Relaxed structures: Fm-3m PtSn2(110) on Pnma TiSi(001)

4 cells of PtSn2(110) on 5 of TiSi(001), with [001] along [100]; the film is strained by +0.7% and −0.7% in the plane and +0.2% along its normal. The learned potential PET-MAD placed the film on the substrate, for up to three pairs of terminations. DFT then relaxed up to 6 Å on each side of the interface, with the rest of the substrate held and the rest of the film rigid, and the same atoms of each slab alone.

The interface (24 Pt, 50 Si, 48 Sn and 50 Ti atoms), relaxed in r2SCAN+rVV10:
172
Lattice="0 6.4998 0 -18.1347 0 0 0 0 38.4" pbc="T T F"
Si -15.416 0.216 6.886
Si -11.789 0.216 6.886
Si -8.162 0.216 6.886
Si -4.535 0.216 6.886
Si -0.908 0.216 6.886
Ti -17.23 1.908 6.984
Ti -13.604 1.908 6.984
Ti -9.977 1.908 6.984
Ti -6.35 1.908 6.984
Ti -2.723 1.908 6.984
Si -15.417 3.554 7.81
Si -11.79 3.554 7.81
Si -8.163 3.554 7.81
Si -4.536 3.554 7.81
Si -0.909 3.554 7.81
Ti -17.23 5.382 8.046
Ti -13.603 5.382 8.046
Ti -9.976 5.382 8.046
Ti -6.349 5.382 8.046
Ti -2.722 5.382 8.046
Ti -15.416 1.163 9.333
Ti -11.789 1.163 9.333
Ti -8.162 1.163 9.333
Ti -4.535 1.163 9.333
Ti -0.908 1.163 9.333
Si -17.229 2.981 9.368
Si -13.602 2.981 9.368
Si -9.975 2.981 9.368
Si -6.348 2.981 9.368
Si -2.721 2.981 9.368
Si -17.229 6.213 10.444
Si -13.602 6.213 10.444
Si -9.975 6.213 10.444
Si -6.348 6.213 10.444
Si -2.721 6.213 10.444
Ti -15.415 4.403 10.493
Ti -11.788 4.403 10.493
Ti -8.161 4.403 10.493
Ti -4.534 4.403 10.493
Ti -0.907 4.403 10.493
Ti -17.228 2.107 11.781
Ti -13.601 2.107 11.781
Ti -9.974 2.107 11.781
Ti -6.347 2.107 11.781
Ti -2.72 2.107 11.781
Si -15.415 0.286 11.864
Si -11.787 0.286 11.864
Si -8.161 0.286 11.864
Si -4.534 0.286 11.864
Si -0.907 0.286 11.864
Si -15.415 3.536 12.914
Si -11.787 3.536 12.914
Si -8.161 3.536 12.914
Si -4.534 3.536 12.914
Si -0.907 3.536 12.914
Ti -2.72 5.338 12.967
Ti -17.228 5.35 12.988
Ti -13.601 5.354 13.002
Ti -9.974 5.354 13.002
Ti -6.347 5.35 12.988
Ti -15.42 1.148 14.287
Ti -11.787 1.147 14.298
Ti -8.155 1.148 14.287
Ti -4.535 1.149 14.259
Ti -0.905 1.149 14.259
Si -2.72 2.966 14.331
Si -17.229 2.97 14.365
Si -13.605 2.964 14.393
Si -9.97 2.964 14.394
Si -6.346 2.97 14.365
Si -2.72 6.204 15.345
Si -17.231 6.219 15.397
Si -13.603 6.24 15.419
Si -9.972 6.24 15.419
Si -6.344 6.219 15.397
Ti -15.423 4.416 15.498
Ti -11.787 4.408 15.497
Ti -8.152 4.416 15.498
Ti -4.514 4.396 15.492
Ti -0.926 4.396 15.491
Ti -2.72 2.128 16.697
Si -4.485 0.3 16.801
Si -0.956 0.3 16.802
Ti -17.286 2.094 16.755
Ti -13.639 2.114 16.839
Ti -9.936 2.114 16.839
Ti -6.288 2.094 16.755
Si -15.445 0.304 16.914
Si -8.13 0.305 16.914
Si -11.787 0.279 16.955
Ti -13.666 5.182 17.827
Ti -9.909 5.182 17.827
Si -11.787 3.466 17.946
Si -4.52 3.501 17.915
Si -0.92 3.501 17.915
Ti -17.312 5.374 17.932
Ti -6.263 5.374 17.932
Ti -2.72 5.374 17.931
Si -15.583 3.475 17.958
Si -7.992 3.475 17.958
Sn -4.968 1.197 19.513
Sn -0.468 1.2 19.515
Pt -2.719 2.87 19.457
Sn -13.87 2.927 20.012
Sn -9.704 2.926 20.012
Pt -16.004 4.602 20.148
Pt -7.57 4.601 20.148
Pt -11.787 4.697 20.101
Sn -13.993 6.483 20.131
Sn -9.58 6.482 20.131
Sn -4.716 4.773 20.387
Sn -0.724 4.775 20.387
Sn -2.719 2.826 22.269
Sn -16.344 2.974 22.29
Sn -7.229 2.973 22.289
Sn -16.322 6.22 22.318
Sn -7.25 6.22 22.318
Sn -2.719 6.171 22.309
Pt -5.037 1.346 22.443
Pt -0.4 1.346 22.444
Sn -11.786 3.034 22.396
Sn -11.786 6.233 22.393
Pt -14.04 1.363 22.461
Pt -9.532 1.362 22.461
Sn -14.053 2.981 24.643
Sn -9.52 2.981 24.643
Sn -4.986 2.981 24.643
Sn -0.452 2.981 24.643
Pt -16.32 4.613 24.643
Pt -11.786 4.613 24.643
Pt -7.253 4.613 24.643
Pt -2.719 4.613 24.643
Sn -14.053 6.245 24.643
Sn -9.519 6.245 24.643
Sn -4.986 6.245 24.643
Sn -0.452 6.245 24.643
Pt -14.053 1.363 26.93
Pt -9.519 1.363 26.93
Pt -4.986 1.363 26.93
Pt -0.452 1.363 26.93
Sn -16.32 2.995 26.93
Sn -11.786 2.995 26.93
Sn -7.253 2.995 26.93
Sn -2.719 2.995 26.93
Sn -16.32 6.231 26.93
Sn -11.786 6.231 26.93
Sn -7.253 6.231 26.93
Sn -2.719 6.231 26.93
Pt -16.32 4.615 29.146
Pt -11.786 4.615 29.146
Pt -7.253 4.615 29.146
Pt -2.719 4.615 29.146
Sn -14.053 3.01 29.225
Sn -9.52 3.01 29.225
Sn -4.986 3.01 29.225
Sn -0.453 3.01 29.225
Sn -14.054 6.22 29.228
Sn -9.52 6.22 29.228
Sn -4.986 6.22 29.228
Sn -0.453 6.22 29.228
Pt -14.057 1.368 31.315
Pt -9.523 1.368 31.315
Pt -4.99 1.368 31.315
Pt -0.456 1.368 31.315
Sn -16.324 3.015 31.579
Sn -11.79 3.015 31.579
Sn -7.257 3.015 31.579
Sn -2.723 3.015 31.579
Sn -16.323 6.21 31.59
Sn -11.789 6.21 31.59
Sn -7.255 6.21 31.59
Sn -2.722 6.21 31.59

The strained slab of Fm-3m PtSn2(110) alone (24 Pt and 48 Sn atoms), relaxed in r2SCAN+rVV10:
72
Lattice="0 6.4998 0 -18.1347 0 0 0 0 25.6" pbc="T T F"
Sn -14.052 2.937 6.992
Sn -9.518 2.937 6.992
Sn -4.985 2.938 6.992
Sn -0.451 2.937 6.992
Sn -14.053 6.256 6.989
Sn -9.519 6.256 6.989
Sn -4.985 6.256 6.989
Sn -0.451 6.255 6.989
Pt -16.319 4.595 7.309
Pt -11.786 4.596 7.309
Pt -7.252 4.595 7.309
Pt -2.718 4.595 7.309
Sn -16.319 2.945 9.358
Sn -11.785 2.944 9.358
Sn -7.252 2.944 9.358
Sn -2.718 2.944 9.358
Sn -16.319 6.247 9.357
Sn -11.785 6.247 9.357
Sn -7.252 6.247 9.357
Sn -2.718 6.247 9.357
Pt -14.052 1.345 9.461
Pt -9.519 1.345 9.461
Pt -4.985 1.345 9.461
Pt -0.451 1.345 9.461
Sn -14.052 2.963 11.657
Sn -9.518 2.963 11.657
Sn -4.984 2.963 11.657
Sn -0.451 2.963 11.657
Pt -16.319 4.595 11.657
Pt -11.785 4.595 11.657
Pt -7.251 4.595 11.657
Pt -2.717 4.595 11.657
Sn -14.052 6.227 11.657
Sn -9.518 6.227 11.657
Sn -4.984 6.227 11.657
Sn -0.451 6.227 11.657
Pt -14.052 1.345 13.944
Pt -9.518 1.345 13.944
Pt -4.984 1.345 13.944
Pt -0.451 1.345 13.944
Sn -16.319 2.977 13.944
Sn -11.785 2.977 13.944
Sn -7.251 2.977 13.944
Sn -2.717 2.977 13.944
Sn -16.319 6.213 13.944
Sn -11.785 6.213 13.944
Sn -7.251 6.213 13.944
Sn -2.718 6.213 13.944
Sn -14.052 2.992 16.238
Sn -9.518 2.992 16.238
Sn -4.985 2.992 16.238
Sn -0.451 2.992 16.238
Pt -16.319 4.597 16.159
Pt -11.785 4.597 16.159
Pt -7.251 4.597 16.159
Pt -2.718 4.597 16.159
Sn -14.052 6.202 16.241
Sn -9.519 6.202 16.241
Sn -4.985 6.202 16.241
Sn -0.451 6.202 16.241
Pt -14.055 1.35 18.329
Pt -9.522 1.35 18.329
Pt -4.988 1.35 18.329
Pt -0.454 1.35 18.329
Sn -16.323 2.997 18.592
Sn -11.789 2.997 18.592
Sn -7.255 2.997 18.592
Sn -2.722 2.997 18.592
Sn -16.321 6.192 18.604
Sn -11.788 6.192 18.604
Sn -7.254 6.192 18.604
Sn -2.72 6.192 18.604
